Relaxed point defects in Na2LiGe3S4Se2 (P-1)

Each is one defect in a periodic cell, named by the atoms that it adds and removes. Nearby atoms may have rearranged, and its site needn't be the most stable one. Unless it was free, the lattice is the bulk crystal's, which may come from another functional.

One interstitial Se atom (Ge18Li6Na12S24Se13, charge +2), loosely relaxed in r2SCAN:
73
Lattice="-0.7456 -5.6322 -10.2447 -10.448 -7.9751 -0.0573 -10.7398 8.1786 -0.0742" pbc="T T T"
Na -14.823 -5.644 -10.326
S -16.082 -3.259 -9.461
S -12.374 -11.131 -9.41
S -9.094 -3.023 -9.449
Li -16.287 -0.954 -9.417
Se -17.367 -7.604 -9.273
Ge -18.184 -3.739 -9.338
Ge -4.016 -3.65 -9.307
Ge -11.163 -3.64 -9.296
Se -14.024 0.485 -9.327
Se -10.215 -7.555 -9.222
Li -12.881 -8.823 -8.368
Li -9.709 -0.818 -8.27
Ge -18.627 -5.84 -8.237
Ge -11.499 -5.781 -8.214
Ge -4.329 -5.808 -8.24
S -13.551 -6.376 -7.857
Se -19.527 -2.445 -7.788
Se -12.408 -2.27 -7.766
S -10.266 1.686 -7.847
S -6.505 -6.105 -7.741
Se -5.305 -2.376 -7.745
Se -7.076 -8.406 -7.452
Na -14.96 -4.059 -6.999
Na -7.985 -3.746 -6.881
Na -0.929 -4.07 -6.801
S -17.551 -5.322 -6.262
S -10.435 -5.26 -6.253
S -16.17 -1.102 -6.251
S -3.38 -5.419 -6.22
S -11.876 -9.359 -5.919
S -8.627 -1.269 -5.866
Ge -11.752 -3.445 -5.758
Ge -18.904 -3.567 -5.709
Ge -4.622 -3.522 -5.725
Na -12.636 -6.702 -5.219
Na -9.406 1.287 -5.147
Na -5.667 -6.643 -5.011
S -13.488 -3.981 -4.564
Ge -3.115 -1.956 -4.646
Ge -17.58 -1.851 -4.59
Ge -10.273 -1.912 -4.614
S -6.318 -4.044 -4.478
S -10.127 3.874 -4.421
S -4.416 -0.139 -4.093
S -11.583 -0.129 -4.019
S -18.691 0.023 -4.026
Na -7.01 -1.462 -3.488
Na -10.421 -9.611 -3.418
Na -13.968 -1.517 -3.226
Se -16.57 -2.978 -2.744
S -11.69 -7.059 -2.572
Se -2.491 -3.181 -2.631
Se -9.566 -3.149 -2.639
S -15.404 0.94 -2.604
S -8.384 0.903 -2.514
Li -12.258 -4.578 -2.182
Li -5.287 -4.638 -2.221
Ge -3.308 0.393 -2.165
Ge -10.436 0.345 -2.097
Ge -17.457 0.425 -2.119
Li -9.079 3.307 -1.847
Ge -3.693 -1.758 -1.144
Ge -17.86 -1.732 -1.081
Se -11.69 2.124 -1.093
Se -4.576 2.109 -1.081
Se -7.93 -5.947 -1.048
S -5.777 -2.377 -0.983
Ge -10.754 -1.816 -1.034
S -9.486 5.671 -0.961
S -12.811 -2.473 -0.846
Na -10.352 -7.919 -0.103
Na -7.132 0.127 -0.101

One interstitial Se atom (Ge18Li6Na12S24Se13, charge +4), loosely relaxed in r2SCAN:
73
Lattice="-0.7456 -5.6322 -10.2447 -10.448 -7.9751 -0.0573 -10.7398 8.1786 -0.0742" pbc="T T T"
Na -7.834 -5.57 -10.287
Na -11.548 2.472 -10.3
S -12.433 -11.133 -9.452
Ge -11.342 -3.691 -9.455
Se -17.302 -7.485 -9.381
Ge -18.189 -3.529 -9.382
S -15.928 -2.982 -9.369
S -9.347 -2.925 -9.384
Ge -4.089 -3.69 -9.252
Se -10.477 -7.576 -9.236
Se -13.95 0.559 -9.242
Li -6.202 -8.608 -8.594
Li -13.017 -8.964 -8.354
Ge -18.559 -5.711 -8.413
Li -9.431 -0.631 -8.378
Ge -11.676 -5.767 -8.27
Ge -4.47 -5.822 -8.189
S -13.802 -6.126 -7.887
S -10.147 1.774 -7.883
Se -8.66 -10.29 -7.838
S -6.555 -6.313 -7.807
Se -12.696 -2.335 -7.792
Se -5.276 -2.292 -7.714
Se -15.001 -3.381 -7.217
Na -7.899 -3.862 -6.951
Na -0.88 -3.972 -6.908
S -17.484 -5.054 -6.472
S -10.507 -5.239 -6.388
S -3.364 -5.35 -6.249
S -15.716 -1.382 -6.222
S -11.939 -9.332 -5.921
Ge -18.889 -3.331 -5.875
S -8.636 -1.317 -5.894
Ge -11.797 -3.48 -5.767
Ge -4.637 -3.514 -5.72
Na -15.278 -6.154 -5.529
Na -5.587 -6.625 -5.173
Na -9.334 1.328 -5.18
Na -12.295 -6.795 -5.05
S -13.628 -4.034 -4.716
Ge -17.357 -1.914 -4.68
Ge -10.312 -1.886 -4.664
Ge -3.121 -2.012 -4.593
S -10.042 3.978 -4.573
S -6.345 -4.071 -4.507
S -18.415 0.02 -4.238
S -11.597 -0.09 -4.131
S -4.464 -0.274 -3.923
Na -10.365 -9.562 -3.442
Na -7.084 -1.598 -3.359
Na -13.999 -1.496 -3.377
Se -16.535 -3.039 -2.755
Se -9.705 -3.156 -2.683
Se -13.206 4.987 -2.656
S -15.262 1.022 -2.639
S -8.432 0.901 -2.477
S -11.729 -7.135 -2.449
Li -5.214 -4.559 -2.354
Ge -10.498 0.331 -2.167
Ge -17.316 0.478 -2.246
Ge -3.344 0.283 -2.002
Li -9.069 3.389 -1.961
Li -12.184 -4.797 -1.55
Se -7.708 -5.801 -1.192
Ge -17.814 -1.665 -1.21
Se -11.8 2.142 -1.239
Ge -10.926 -1.809 -1.097
Se -4.616 2.069 -1.051
Ge -3.697 -1.884 -0.984
S -9.431 5.744 -1.022
S -12.977 -2.453 -0.919
S -5.761 -2.558 -0.835
Na -14.119 0.054 -0.219

One interstitial Se atom (Ge18Li6Na12S24Se13, charge -2), relaxed in r2SCAN:
73
Lattice="-0.7456 -5.6322 -10.2447 -10.448 -7.9751 -0.0573 -10.7398 8.1786 -0.0742" pbc="T T T"
Na -15.027 -5.529 -10.273
Na -7.846 -5.472 -10.26
S -12.426 -11.043 -9.488
Se -17.415 -7.442 -9.528
S -16.094 -2.949 -9.536
Ge -4.06 -3.641 -9.295
Ge -18.204 -3.522 -9.348
S -9.085 -2.952 -9.345
Se -13.923 0.621 -9.322
Se -10.331 -7.522 -9.218
Ge -11.157 -3.548 -9.247
Li -9.494 -0.486 -8.826
Li -13.026 -8.752 -8.37
Li -16.806 -0.764 -8.351
Ge -4.446 -5.788 -8.236
Ge -11.521 -5.704 -8.217
Ge -18.488 -5.555 -7.982
Se -8.66 -10.174 -7.923
S -6.517 -6.296 -7.851
S -10.148 1.732 -7.851
S -13.583 -6.245 -7.835
Se -12.454 -2.275 -7.68
Se -5.282 -2.283 -7.729
Na -0.707 -3.897 -6.944
Na -7.892 -3.813 -6.872
Na -15.002 -3.907 -6.847
S -16.819 -6.511 -6.698
S -10.407 -5.258 -6.256
S -3.326 -5.319 -6.296
Ge -18.712 -3.702 -6.024
S -15.648 -1.222 -6.013
S -11.956 -9.313 -5.94
Ge -4.631 -3.518 -5.718
Ge -11.691 -3.437 -5.696
S -8.529 -1.29 -5.708
Na -5.562 -6.782 -5.193
Na -12.677 -6.679 -5.196
Na -9.271 1.334 -5.143
Ge -17.437 -1.884 -4.933
Se -16.841 -5.294 -4.835
Ge -3.137 -1.971 -4.603
Ge -10.233 -1.888 -4.552
S -10.009 4.013 -4.585
S -6.286 -4.134 -4.477
S -13.331 -4.047 -4.431
S -18.615 0.047 -4.298
S -4.436 -0.168 -4.049
S -11.565 -0.088 -4.023
Na -10.323 -9.571 -3.559
Na -14.164 -1.496 -3.483
Na -6.992 -1.535 -3.369
Se -16.731 -3.01 -2.82
Se -13.193 5.028 -2.665
S -15.425 0.961 -2.608
S -11.718 -7.11 -2.543
Se -9.634 -3.117 -2.532
Li -8.851 3.556 -2.45
S -8.452 0.944 -2.406
Ge -17.529 0.445 -2.327
Ge -3.338 0.337 -2.105
Li -12.297 -4.585 -2.034
Ge -10.514 0.404 -2.045
Li -5.254 -4.817 -1.737
Se -7.953 -5.957 -1.153
Ge -17.918 -1.665 -1.247
Se -4.58 2.14 -1.11
Ge -3.716 -1.81 -1.045
Ge -10.885 -1.75 -1.004
Se -11.765 2.158 -1.01
S -9.557 5.694 -1.038
S -12.953 -2.367 -0.867
S -5.794 -2.388 -0.893
Na -21.092 0.252 -0.15

One interstitial Se atom (Ge18Li6Na12S24Se13, charge -4), loosely relaxed in r2SCAN:
73
Lattice="-0.7456 -5.6322 -10.2447 -10.448 -7.9751 -0.0573 -10.7398 8.1786 -0.0742" pbc="T T T"
Na -0.862 -5.612 -10.105
Se -14.074 -0.448 -9.769
S -16.348 -3.185 -9.697
S -9.081 -3.129 -9.462
S -12.303 -10.977 -9.426
Se -10.316 -7.616 -9.269
Ge -18.417 -3.657 -9.307
Ge -11.158 -3.684 -9.322
Se -17.537 -7.503 -9.154
Li -5.963 -8.583 -9.025
Ge -3.869 -3.995 -9.047
Li -9.794 -0.732 -8.445
Li -13.136 -8.957 -8.276
Ge -11.572 -5.825 -8.277
Ge -18.759 -5.737 -8.151
S -6.128 -6.309 -7.975
S -13.651 -6.352 -7.943
Ge -3.802 -6.411 -7.926
Se -12.351 -2.264 -7.818
Se -5.312 -2.286 -7.841
S -10.386 1.731 -7.67
Se -8.732 -10.402 -7.637
Na -15.006 -4.011 -7.174
Na -7.797 -3.934 -7.058
Na -0.815 -3.829 -6.785
Se -16.052 -1.391 -6.811
S -17.552 -5.272 -6.276
S -10.513 -5.303 -6.305
S -14.333 -0.188 -6.116
S -12.039 -9.173 -5.981
S -3.263 -4.946 -5.993
S -8.669 -1.319 -5.934
Ge -11.811 -3.459 -5.789
Ge -4.785 -3.367 -5.788
Ge -18.647 -3.319 -5.603
Na -5.65 -6.666 -5.214
Na -12.716 -6.63 -5.097
Na -9.342 1.359 -5.091
S -13.564 -4.021 -4.667
Ge -3.328 -1.799 -4.748
S -6.465 -4.068 -4.573
Ge -10.293 -1.939 -4.649
Ge -16.962 -1.806 -4.546
S -9.958 4.018 -4.409
S -18.677 -0.06 -4.175
S -11.552 -0.122 -4.035
S -4.487 0.009 -3.97
Na -14.146 -1.478 -3.492
Na -7.019 -1.512 -3.535
Na -10.423 -9.598 -3.395
Se -2.559 -3.19 -2.97
Se -9.574 -3.135 -2.658
S -15.573 0.892 -2.592
S -11.701 -7.197 -2.485
S -8.366 0.842 -2.484
Ge -17.634 0.247 -2.202
Ge -10.436 0.332 -2.1
Se -16.901 -3.647 -2.045
Ge -3.329 0.218 -1.993
Li -8.888 3.443 -1.969
Li -5.466 -4.888 -1.825
Li -12.403 -4.904 -1.425
Ge -3.698 -2.074 -1.206
S -5.881 -2.462 -1.145
Ge -10.839 -1.826 -1.078
Se -11.689 2.124 -1.121
Se -8.175 -6.148 -1.048
S -12.924 -2.412 -1.011
Ge -17.989 -1.901 -1.043
Se -4.426 2.03 -0.999
S -9.685 5.715 -0.74
Na -14.351 -0.031 -0.148
Na -6.731 0.162 -0.09

One interstitial Se atom (Ge18Li6Na12S24Se13, charge +1, atomic moments summing to 0.6 μB), loosely relaxed in r2SCAN:
73
Lattice="-0.7456 -5.6322 -10.2447 -10.448 -7.9751 -0.0573 -10.7398 8.1786 -0.0742" pbc="T T T"
Na -14.878 -5.627 -10.319
S -9.097 -3.017 -9.481
S -12.351 -11.085 -9.44
S -16.106 -3.215 -9.438
Se -10.241 -7.547 -9.284
Ge -18.21 -3.686 -9.299
Ge -11.166 -3.632 -9.319
Ge -3.982 -3.647 -9.323
Li -16.374 -0.906 -9.263
Se -14.035 0.465 -9.322
Se -17.425 -7.592 -9.218
Li -12.92 -8.807 -8.351
Ge -11.504 -5.779 -8.252
Ge -4.324 -5.805 -8.276
Li -9.709 -0.775 -8.328
Ge -18.648 -5.796 -8.208
S -13.56 -6.345 -7.868
S -6.533 -5.994 -7.865
Se -5.274 -2.373 -7.756
Se -12.406 -2.287 -7.762
S -10.29 1.716 -7.821
Se -19.515 -2.375 -7.747
Se -7.254 -8.15 -7.552
Na -14.993 -3.912 -6.92
Na -7.988 -3.725 -6.907
Na -11.611 4.135 -6.894
S -3.372 -5.436 -6.251
S -17.549 -5.313 -6.252
S -10.409 -5.278 -6.3
S -11.902 -9.375 -5.93
S -15.732 -1.272 -5.873
S -8.632 -1.259 -5.876
Ge -11.735 -3.483 -5.761
Ge -4.624 -3.559 -5.739
Ge -18.827 -3.499 -5.684
Na -12.618 -6.728 -5.237
Na -9.415 1.315 -5.152
Na -16.363 1.386 -5.138
Ge -3.129 -1.987 -4.645
Ge -17.38 -1.882 -4.582
Ge -10.282 -1.912 -4.633
S -13.412 -4.082 -4.523
S -6.318 -4.12 -4.512
S -10.074 3.924 -4.413
S -4.417 -0.163 -4.091
S -11.601 -0.13 -4.055
S -18.615 -0.043 -4.025
Na -7.021 -1.515 -3.497
Na -21.122 -1.42 -3.494
Na -14.081 -1.534 -3.38
Se -9.585 -3.141 -2.65
Se -13.208 4.976 -2.716
S -11.677 -7.1 -2.568
Se -16.659 -3.082 -2.606
S -15.422 0.942 -2.534
S -8.409 0.888 -2.537
Li -5.329 -4.711 -2.168
Li -12.271 -4.577 -2.191
Ge -3.293 0.348 -2.162
Ge -10.468 0.346 -2.124
Ge -17.477 0.398 -2.092
Li -9.037 3.368 -1.929
Ge -10.812 -1.809 -1.067
Ge -3.691 -1.806 -1.146
Se -11.706 2.131 -1.109
Se -4.544 2.088 -1.099
Se -7.963 -5.965 -1.027
S -5.771 -2.417 -0.999
Ge -17.91 -1.747 -1.037
S -12.872 -2.452 -0.905
S -9.551 5.684 -0.895
Na -7.131 0.139 -0.156
Na -10.347 -7.903 -0.095

One interstitial Se atom (Ge18Li6Na12S24Se13, charge +3, atomic moments summing to 0.7 μB), loosely relaxed in r2SCAN:
73
Lattice="-0.7456 -5.6322 -10.2447 -10.448 -7.9751 -0.0573 -10.7398 8.1786 -0.0742" pbc="T T T"
S -12.429 -11.138 -9.462
S -9.069 -3.004 -9.519
Se -17.368 -7.512 -9.353
Ge -11.138 -3.628 -9.405
Se -10.286 -7.53 -9.269
Ge -4.084 -3.696 -9.267
Ge -18.292 -3.61 -9.299
S -16.1 -2.956 -9.303
Se -13.994 0.54 -9.298
Li -6.238 -8.607 -8.707
Li -12.929 -8.869 -8.398
Ge -18.701 -5.804 -8.344
Ge -11.522 -5.735 -8.265
Li -9.538 -0.798 -8.311
Ge -4.484 -5.835 -8.21
S -13.588 -6.275 -7.905
S -10.319 1.678 -7.947
S -6.566 -6.329 -7.822
Se -12.19 -2.109 -7.844
Se -8.758 -10.38 -7.748
Se -5.282 -2.303 -7.733
Se -15.124 -3.151 -7.14
Na -7.882 -3.838 -6.97
Na -0.911 -4.017 -6.913
S -3.395 -5.375 -6.255
S -17.747 -5.341 -6.334
S -10.403 -5.205 -6.342
S -15.774 -1.314 -6.137
S -11.924 -9.354 -5.936
S -8.618 -1.284 -5.878
Ge -18.951 -3.464 -5.822
Ge -11.704 -3.412 -5.831
Na -15.225 -5.98 -5.727
Ge -4.644 -3.516 -5.737
Na -5.654 -6.629 -5.151
Na -9.519 1.318 -5.199
Na -12.293 -6.762 -5.137
S -13.551 -3.93 -4.794
Ge -17.441 -1.967 -4.652
Ge -3.134 -1.983 -4.629
Ge -10.269 -1.895 -4.617
S -6.351 -4.058 -4.509
S -10.148 3.979 -4.506
S -18.48 -0.023 -4.201
S -11.61 -0.127 -4.069
S -4.444 -0.185 -4.017
Na -10.394 -9.561 -3.447
Na -7.069 -1.528 -3.419
Na -14.007 -1.521 -3.307
Se -16.569 -3.063 -2.731
Se -2.502 -3.188 -2.619
Se -9.61 -3.132 -2.634
S -15.332 1.008 -2.587
S -11.728 -7.11 -2.505
S -8.417 0.902 -2.54
Li -5.277 -4.573 -2.328
Ge -17.381 0.429 -2.197
Ge -3.35 0.318 -2.067
Ge -10.475 0.359 -2.143
Li -9.044 3.347 -1.95
Li -12.096 -4.767 -1.555
Ge -17.865 -1.716 -1.17
Se -11.701 2.182 -1.156
Se -7.826 -5.894 -1.121
Ge -10.838 -1.782 -1.064
Se -4.607 2.088 -1.066
Ge -3.728 -1.851 -1.047
S -9.487 5.706 -1.038
S -5.803 -2.492 -0.914
S -12.891 -2.449 -0.891
Na -14.065 0.106 -0.12
Na -7.078 0.078 -0.079
Na -0.064 -0.059 -0.035

One interstitial Se atom (Ge18Li6Na12S24Se13, charge -1, atomic moments summing to 0.6 μB), loosely relaxed in r2SCAN:
73
Lattice="-0.7456 -5.6322 -10.2447 -10.448 -7.9751 -0.0573 -10.7398 8.1786 -0.0742" pbc="T T T"
Na -14.932 -5.512 -10.289
Na -7.819 -5.499 -10.275
Se -17.404 -7.576 -9.586
S -12.431 -11.047 -9.477
S -16.084 -2.972 -9.466
S -9.07 -2.988 -9.406
Ge -18.162 -3.588 -9.282
Ge -11.141 -3.59 -9.278
Ge -4.067 -3.639 -9.29
Se -13.919 0.623 -9.318
Se -10.298 -7.554 -9.245
Li -9.597 -0.617 -8.747
Li -13.022 -8.764 -8.361
Li -16.766 -0.711 -8.343
Ge -18.441 -5.801 -8.243
Ge -4.445 -5.787 -8.228
Ge -11.492 -5.742 -8.23
Se -8.69 -10.289 -7.864
S -13.561 -6.252 -7.853
S -6.514 -6.305 -7.843
S -10.103 1.715 -7.839
Se -12.406 -2.268 -7.722
Se -5.287 -2.282 -7.726
Na -0.755 -3.907 -6.922
Na -14.966 -3.847 -6.882
Na -7.884 -3.828 -6.895
S -16.821 -6.435 -6.792
S -10.392 -5.276 -6.272
S -3.329 -5.309 -6.285
S -15.677 -1.173 -5.99
S -11.965 -9.3 -5.935
Ge -18.766 -3.529 -5.872
S -8.523 -1.292 -5.763
Ge -4.636 -3.505 -5.714
Ge -11.675 -3.449 -5.729
Na -12.675 -6.67 -5.201
Na -5.555 -6.732 -5.161
Na -9.243 1.343 -5.146
Se -16.929 -5.151 -4.96
Ge -17.439 -1.76 -4.851
Ge -10.214 -1.899 -4.59
Ge -3.155 -1.945 -4.605
S -6.29 -4.117 -4.47
S -13.333 -4.035 -4.472
S -10.062 4.024 -4.527
S -7.887 -8.042 -4.152
S -11.541 -0.096 -4.054
S -4.456 -0.136 -4.046
Na -10.369 -9.521 -3.529
Na -14.126 -1.476 -3.486
Na -6.994 -1.546 -3.381
Se -16.723 -2.987 -2.821
Se -9.613 -3.135 -2.57
Se -2.46 -3.133 -2.598
S -15.431 0.972 -2.552
S -11.734 -7.098 -2.538
S -8.42 0.919 -2.438
Ge -17.53 0.478 -2.258
Li -9.002 3.481 -2.276
Li -12.307 -4.585 -2.066
Ge -10.482 0.375 -2.079
Ge -3.355 0.352 -2.099
Li -5.238 -4.773 -1.75
Ge -17.968 -1.678 -1.275
Se -11.717 2.156 -1.06
Se -4.595 2.15 -1.099
Se -7.959 -5.969 -1.031
Ge -10.857 -1.776 -1.031
Ge -3.716 -1.801 -1.042
S -9.595 5.696 -1.006
S -12.931 -2.371 -0.896
S -5.785 -2.412 -0.881
Na -10.403 -7.919 -0.061

One interstitial Se atom (Ge18Li6Na12S24Se13, charge -3, atomic moments summing to 0.7 μB), relaxed in r2SCAN:
73
Lattice="-0.7456 -5.6322 -10.2447 -10.448 -7.9751 -0.0573 -10.7398 8.1786 -0.0742" pbc="T T T"
Na -11.532 2.537 -10.251
S -16.266 -3.126 -9.74
Se -14.023 0.016 -9.641
S -9.076 -3.102 -9.461
S -12.347 -11.124 -9.397
Se -10.315 -7.594 -9.27
Ge -11.155 -3.657 -9.349
Ge -18.322 -3.645 -9.312
Se -17.496 -7.537 -9.147
Ge -3.916 -4.103 -9.095
Li -6.071 -8.6 -9.023
Li -9.784 -0.726 -8.43
Li -13.095 -8.973 -8.313
Ge -11.578 -5.799 -8.294
Ge -18.679 -5.732 -8.159
S -13.649 -6.354 -7.951
S -6.374 -6.33 -7.859
Se -5.278 -2.445 -7.85
Se -12.366 -2.248 -7.854
Ge -4.118 -6.386 -7.796
Se -19.382 -2.235 -7.703
S -10.321 1.765 -7.723
Na -14.992 -3.998 -7.188
Na -7.854 -3.908 -6.996
Se -16.112 -1.379 -6.851
Na -0.76 -3.869 -6.773
S -17.49 -5.295 -6.273
S -10.509 -5.271 -6.325
S -14.426 -0.102 -6.225
S -12.016 -9.223 -5.986
S -3.242 -5.048 -5.912
S -8.665 -1.298 -5.947
Ge -11.815 -3.435 -5.817
Ge -4.744 -3.439 -5.742
Ge -18.595 -3.343 -5.581
Na -12.708 -6.629 -5.176
Na -5.794 -6.715 -5.1
Na -9.33 1.369 -5.129
S -13.576 -3.99 -4.702
Ge -10.294 -1.922 -4.669
Ge -3.287 -1.84 -4.737
S -6.441 -4.067 -4.525
Ge -16.914 -1.83 -4.503
S -9.939 4.001 -4.424
S -18.657 -0.153 -4.104
S -11.565 -0.109 -4.058
S -4.488 -0.007 -4.057
Na -21.145 -1.464 -3.458
Na -14.093 -1.489 -3.47
Na -7.027 -1.488 -3.54
Se -2.553 -3.185 -2.874
Se -9.554 -3.098 -2.673
S -15.56 0.845 -2.571
S -11.704 -7.163 -2.542
S -8.377 0.86 -2.503
Se -16.923 -3.626 -2.124
Ge -17.616 0.219 -2.141
Ge -10.442 0.34 -2.12
Ge -3.334 0.265 -2.094
Li -8.911 3.435 -1.993
Li -5.46 -4.882 -1.855
Li -12.369 -4.909 -1.436
Ge -3.719 -1.951 -1.211
S -5.872 -2.418 -1.116
Ge -10.826 -1.819 -1.084
Se -11.689 2.133 -1.147
Se -8.132 -6.144 -1.027
S -12.898 -2.453 -1.004
Ge -17.986 -1.93 -1.007
Se -4.47 1.99 -0.985
S -9.678 5.668 -0.732
Na -14.318 -0.042 -0.14
Na -6.848 0.176 -0.086

One interstitial S atom (Ge18Li6Na12S25Se12, charge +2), relaxed in r2SCAN:
73
Lattice="-0.7456 -5.6322 -10.2447 -10.448 -7.9751 -0.0573 -10.7398 8.1786 -0.0742" pbc="T T T"
Na -14.891 -5.635 -10.317
S -16.111 -3.084 -9.613
S -12.307 -11.02 -9.408
Ge -18.224 -3.6 -9.367
S -9.172 -2.917 -9.414
Se -17.437 -7.563 -9.308
Se -10.262 -7.515 -9.278
Ge -11.222 -3.602 -9.313
Ge -3.926 -3.584 -9.29
Se -13.835 0.507 -9.218
S -6.669 -7.999 -8.941
Li -12.854 -8.682 -8.58
Li -9.732 -0.675 -8.396
Ge -11.534 -5.757 -8.256
Ge -18.631 -5.745 -8.308
Ge -4.164 -5.746 -8.233
Li -15.582 -1.3 -8.163
S -6.444 -6.159 -8.046
S -13.583 -6.359 -7.863
S -10.278 1.78 -7.906
Se -8.739 -10.465 -7.735
Se -5.358 -2.457 -7.73
Se -12.504 -2.331 -7.722
Na -8.077 -3.732 -6.879
Na -14.965 -4.099 -6.828
Na -0.808 -3.984 -6.839
S -17.548 -5.305 -6.344
S -10.433 -5.286 -6.304
S -3.345 -5.4 -6.177
S -8.697 -1.235 -5.925
S -11.942 -9.385 -5.849
Ge -18.804 -3.465 -5.811
S -15.533 -1.352 -5.795
Ge -4.668 -3.556 -5.681
Ge -11.765 -3.51 -5.724
Na -12.632 -6.764 -5.236
Na -16.26 1.318 -5.158
Na -9.456 1.354 -5.23
Ge -17.317 -1.924 -4.679
Ge -3.163 -1.999 -4.584
Ge -10.329 -1.882 -4.65
S -6.34 -4.162 -4.466
S -10.03 3.979 -4.488
S -13.382 -4.178 -4.448
S -18.548 -0.058 -4.177
S -11.643 -0.107 -4.06
S -4.443 -0.206 -3.929
Na -7.155 -1.444 -3.627
Na -21.076 -1.405 -3.545
Na -14.078 -1.646 -3.356
Se -16.743 -3.145 -2.656
Se -9.572 -3.091 -2.665
S -11.606 -7.073 -2.579
S -15.377 0.8 -2.56
S -8.44 0.964 -2.608
Se -13.316 4.898 -2.63
Li -12.153 -4.536 -2.214
Ge -17.477 0.368 -2.194
Li -9.03 3.487 -2.155
Ge -10.486 0.39 -2.149
Ge -3.204 0.395 -2.11
Li -15.782 3.122 -1.912
Se -7.905 -5.936 -1.149
Ge -17.952 -1.753 -1.116
Ge -10.789 -1.759 -1.075
Se -11.747 2.14 -1.107
Se -4.47 2.128 -1.071
Ge -3.438 -1.747 -1.002
S -12.838 -2.444 -0.898
S -9.6 5.713 -0.945
S -5.707 -2.105 -0.727
Na -7.075 0.612 -0.263
Na -10.249 -7.801 -0.146

One interstitial S atom (Ge18Li6Na12S25Se12, charge -2), loosely relaxed in r2SCAN:
73
Lattice="-0.7456 -5.6322 -10.2447 -10.448 -7.9751 -0.0573 -10.7398 8.1786 -0.0742" pbc="T T T"
Ge -18.256 -2.964 -9.71
S -12.465 -10.905 -9.521
S -9.083 -3.093 -9.454
S -14.822 -1.273 -9.478
Se -17.374 -7.32 -9.355
Se -10.286 -7.566 -9.256
Ge -11.159 -3.659 -9.257
S -15.881 -3.138 -9.253
Se -13.332 1.041 -9.276
Ge -4.048 -3.674 -9.219
Li -9.558 -0.469 -8.641
Ge -18.51 -5.279 -8.53
Li -13.071 -8.85 -8.18
Ge -11.528 -5.811 -8.19
Ge -4.191 -5.832 -8.175
S -6.262 -6.499 -7.957
S -10.107 2.003 -8.003
Li -16.684 -0.805 -7.876
S -13.591 -6.361 -7.801
Se -12.387 -2.36 -7.653
Se -5.32 -2.28 -7.734
Se -19.267 -2.052 -7.546
Na -7.926 -3.898 -7.041
Na -0.723 -3.884 -6.894
Na -14.868 -3.976 -6.747
S -17.428 -5.26 -6.459
S -10.404 -5.371 -6.238
S -3.323 -5.261 -6.135
S -12.054 -9.398 -5.86
S -8.607 -1.295 -5.941
S -15.452 -1.324 -5.795
Ge -18.645 -3.497 -5.749
Ge -11.668 -3.536 -5.666
Ge -4.735 -3.521 -5.73
Na -16.318 1.345 -5.256
Na -9.263 1.337 -5.35
Na -12.708 -6.79 -5.047
S -6.512 -4.203 -4.683
Ge -17.158 -2.013 -4.625
Ge -10.224 -1.886 -4.634
Ge -3.271 -2.034 -4.543
S -13.299 -4.138 -4.368
S -9.889 3.905 -4.444
S -18.555 -0.276 -4.317
S -11.516 -0.057 -4.09
S -4.532 -0.261 -3.892
Na -7.046 -1.568 -3.524
Na -21.145 -1.505 -3.479
Na -14.026 -1.454 -3.392
Se -13.276 4.805 -2.779
Se -9.539 -3.045 -2.617
Se -16.542 -3.079 -2.549
S -8.331 0.906 -2.545
S -15.633 1.089 -2.503
S -11.859 -7.366 -2.435
Li -5.997 -4.804 -2.365
Ge -17.728 0.459 -2.319
Ge -10.401 0.409 -2.135
Li -8.869 3.417 -2.073
Se -8.528 -6.069 -1.857
Ge -3.423 -0.063 -1.858
Li -12.401 -4.808 -1.849
S -6.054 -2.676 -1.111
Ge -17.88 -1.655 -1.142
Ge -10.803 -1.728 -1.069
Se -11.675 2.142 -1.07
S -12.884 -2.3 -0.967
Se -4.618 1.875 -0.99
Ge -3.878 -2.386 -0.922
S -9.477 5.598 -0.902
Na -10.305 -7.705 -0.16
Na -7.022 -0.062 -0.1
Na -14.181 0.083 -0.102

One interstitial S atom (Ge18Li6Na12S25Se12, charge -4), loosely relaxed in r2SCAN:
73
Lattice="-0.7456 -5.6322 -10.2447 -10.448 -7.9751 -0.0573 -10.7398 8.1786 -0.0742" pbc="T T T"
Na -0.819 -5.588 -10.128
Se -14.095 -0.536 -9.773
S -16.347 -3.161 -9.688
S -9.084 -3.09 -9.464
S -12.307 -11.016 -9.398
Ge -18.412 -3.668 -9.315
Ge -11.17 -3.621 -9.324
Se -10.334 -7.563 -9.233
Se -17.543 -7.52 -9.177
Li -5.977 -8.707 -8.959
Ge -3.873 -4.062 -9.014
Li -9.781 -0.715 -8.467
Li -13.133 -8.94 -8.317
Ge -11.598 -5.76 -8.269
Ge -18.749 -5.749 -8.159
S -6.133 -6.391 -7.984
Ge -3.818 -6.502 -7.945
S -13.677 -6.286 -7.927
Se -5.321 -2.336 -7.851
Se -12.355 -2.21 -7.801
Se -19.431 -2.224 -7.71
S -10.378 1.727 -7.686
Na -15.027 -3.904 -7.172
Na -7.829 -3.908 -7.034
Na -0.798 -3.821 -6.771
S -16.076 -1.371 -6.772
S -17.522 -5.29 -6.299
S -10.523 -5.259 -6.295
S -14.412 -0.293 -6.184
S -12.064 -9.159 -6.001
S -3.276 -4.983 -6.033
S -8.678 -1.292 -5.922
Ge -11.817 -3.418 -5.775
Ge -4.789 -3.389 -5.787
Ge -18.598 -3.32 -5.611
Na -5.652 -6.672 -5.227
Na -12.742 -6.613 -5.106
Na -9.337 1.388 -5.099
S -13.584 -3.985 -4.675
Ge -3.329 -1.812 -4.749
S -6.475 -4.082 -4.578
Ge -10.296 -1.904 -4.626
Ge -16.875 -1.811 -4.583
S -9.93 4.033 -4.424
S -18.617 -0.111 -4.191
S -11.568 -0.089 -4.024
S -4.496 -0.008 -3.955
Na -14.096 -1.485 -3.454
Na -7.014 -1.506 -3.533
Na -10.418 -9.603 -3.417
Se -2.538 -3.192 -2.969
Se -9.545 -3.08 -2.634
S -15.551 0.878 -2.587
S -11.706 -7.201 -2.484
S -8.375 0.872 -2.483
Ge -17.612 0.236 -2.205
Se -16.918 -3.629 -2.12
Ge -10.444 0.369 -2.084
Ge -3.328 0.197 -1.981
Li -8.907 3.452 -1.997
Li -5.469 -4.914 -1.796
Li -12.41 -4.922 -1.393
Ge -3.701 -2.102 -1.199
Se -8.168 -6.16 -1.066
S -5.881 -2.489 -1.142
Ge -17.993 -1.909 -1.062
Ge -10.831 -1.793 -1.057
Se -11.707 2.165 -1.127
S -12.908 -2.414 -0.983
Se -4.447 1.984 -0.974
S -9.688 5.71 -0.76
Na -14.332 0.002 -0.128
Na -6.745 0.14 -0.086
